Relaxed surfaces of Si7As5 (P2/m)

Miller indices refer to the conventional cell with roughly a = 13.7 Å, b = 3.7 Å, c = 12.4 Å, beta = 111.0°. A slab's termination, or an adsorbate's site, needn't be the most stable one. Unless it was free, the lattice is the bulk crystal's, which may come from another functional.

A (102) slab (30 As and 42 Si atoms), relaxed in r2SCAN:
72
Lattice="3.7026 0 0 0 33.8476 0 0 0 29.9517" pbc="T T F"
As 1.851 23.805 7.57
As 0 27.094 7.889
Si 0 24.861 8.645
Si 1.851 21.999 9.124
Si 1.851 3.423 9.17
Si 1.851 27.786 9.218
As 1.851 30.147 9.155
As 0 33.792 9.513
As 0 6.837 9.802
Si 0 4.46 10.016
Si 1.851 1.32 10.163
As 0 21.814 10.596
Si 0 30.242 10.672
Si 0 24.205 10.905
As 1.851 10.981 11.001
Si 1.851 7.049 11.308
As 0 14.278 11.402
Si 1.851 27.323 11.521
Si 0 32.433 11.509
Si 0 12.018 12.107
Si 1.851 25.013 12.08
Si 0 4.295 12.388
Si 1.851 9.086 12.447
As 0 28.559 12.409
Si 1.851 1.239 12.501
Si 1.851 14.923 12.751
As 1.851 17.294 12.838
As 1.851 32.764 12.998
As 1.851 5.566 13.193
As 0 2.265 13.576
As 0 8.946 13.973
As 0 21.015 13.988
Si 0 11.287 14.353
Si 0 17.276 14.351
Si 1.851 24.481 14.407
Si 1.851 22.186 14.93
Si 1.851 14.332 15.022
Si 1.851 12.037 15.545
Si 0 19.243 15.601
Si 0 25.231 15.598
As 0 15.503 15.964
As 0 27.572 15.979
As 0 0.405 16.376
As 1.851 30.953 16.758
As 1.851 3.755 16.954
As 1.851 19.225 17.114
Si 1.851 21.596 17.201
Si 1.851 1.432 17.451
As 0 7.959 17.543
Si 1.851 27.432 17.504
Si 0 32.223 17.564
Si 0 24.5 17.845
Si 1.851 11.505 17.872
Si 0 4.086 18.443
Si 1.851 9.196 18.431
As 0 22.241 18.549
Si 1.851 29.469 18.644
Si 0 12.314 19.047
As 1.851 25.537 18.95
Si 0 6.276 19.279
As 0 14.704 19.356
Si 1.851 1.351 19.789
Si 0 32.059 19.935
As 0 29.681 20.15
As 0 2.726 20.439
Si 1.851 8.732 20.734
As 1.851 6.371 20.797
Si 1.851 14.52 20.827
Si 1.851 33.096 20.782
Si 0 11.658 21.307
As 0 9.424 22.062
As 1.851 12.713 22.382

A (201) slab (30 As and 42 Si atoms), relaxed in r2SCAN:
72
Lattice="3.7026 0 0 0 32.062 0 0 0 31.3548" pbc="T T F"
As 1.851 30.862 7.383
As 0 27.557 7.822
Si 1.851 28.819 8.635
Si 0 31.564 8.674
As 1.851 24.547 9.211
Si 1.851 17.435 9.597
Si 0 26.003 9.608
As 0 20.86 9.69
Si 0 18.566 10.32
As 0 14.021 10.46
Si 1.851 15.491 10.86
Si 1.851 29.523 10.871
As 0 31.021 11.005
Si 1.851 21.354 11.132
As 1.851 9.909 11.389
Si 1.851 23.672 11.438
As 0 6.632 11.893
Si 0 26.548 11.903
Si 1.851 27.822 12.515
Si 0 10.753 12.64
Si 1.851 7.915 12.662
Si 0 13.077 12.671
Si 0 18.836 12.682
As 0 24.342 12.809
Si 1.851 15.823 13.179
As 1.851 20.237 13.258
As 1.851 3.669 13.397
Si 0 5.148 13.726
As 1.851 13.647 14.088
As 0 16.966 14.116
As 0 31.971 14.358
Si 1.851 28.547 14.787
Si 1.851 8.72 14.872
As 0 10.22 14.993
Si 0 29.826 15.362
Si 1.851 0.626 15.69
Si 1.851 2.943 15.665
Si 0 5.804 15.992
As 0 25.411 16.362
Si 1.851 26.91 16.483
Si 1.851 7.083 16.568
As 0 3.659 16.997
As 0 18.664 17.239
As 1.851 21.983 17.267
Si 0 30.483 17.628
As 1.851 31.961 17.958
As 1.851 15.393 18.097
Si 1.851 19.808 18.176
As 0 11.288 18.545
Si 0 16.795 18.673
Si 0 22.553 18.684
Si 0 24.878 18.715
Si 1.851 27.716 18.693
Si 1.851 7.808 18.84
Si 0 9.082 19.451
As 0 28.999 19.461
Si 1.851 11.958 19.917
As 1.851 25.722 19.966
Si 1.851 14.276 20.223
As 0 4.61 20.35
Si 1.851 6.107 20.484
Si 1.851 20.14 20.495
As 0 21.609 20.895
Si 0 17.065 21.035
Si 0 9.627 21.747
As 0 14.771 21.664
Si 1.851 18.196 21.758
As 1.851 11.084 22.144
Si 0 4.066 22.68
Si 1.851 6.811 22.719
As 0 8.074 23.533
As 1.851 4.769 23.971
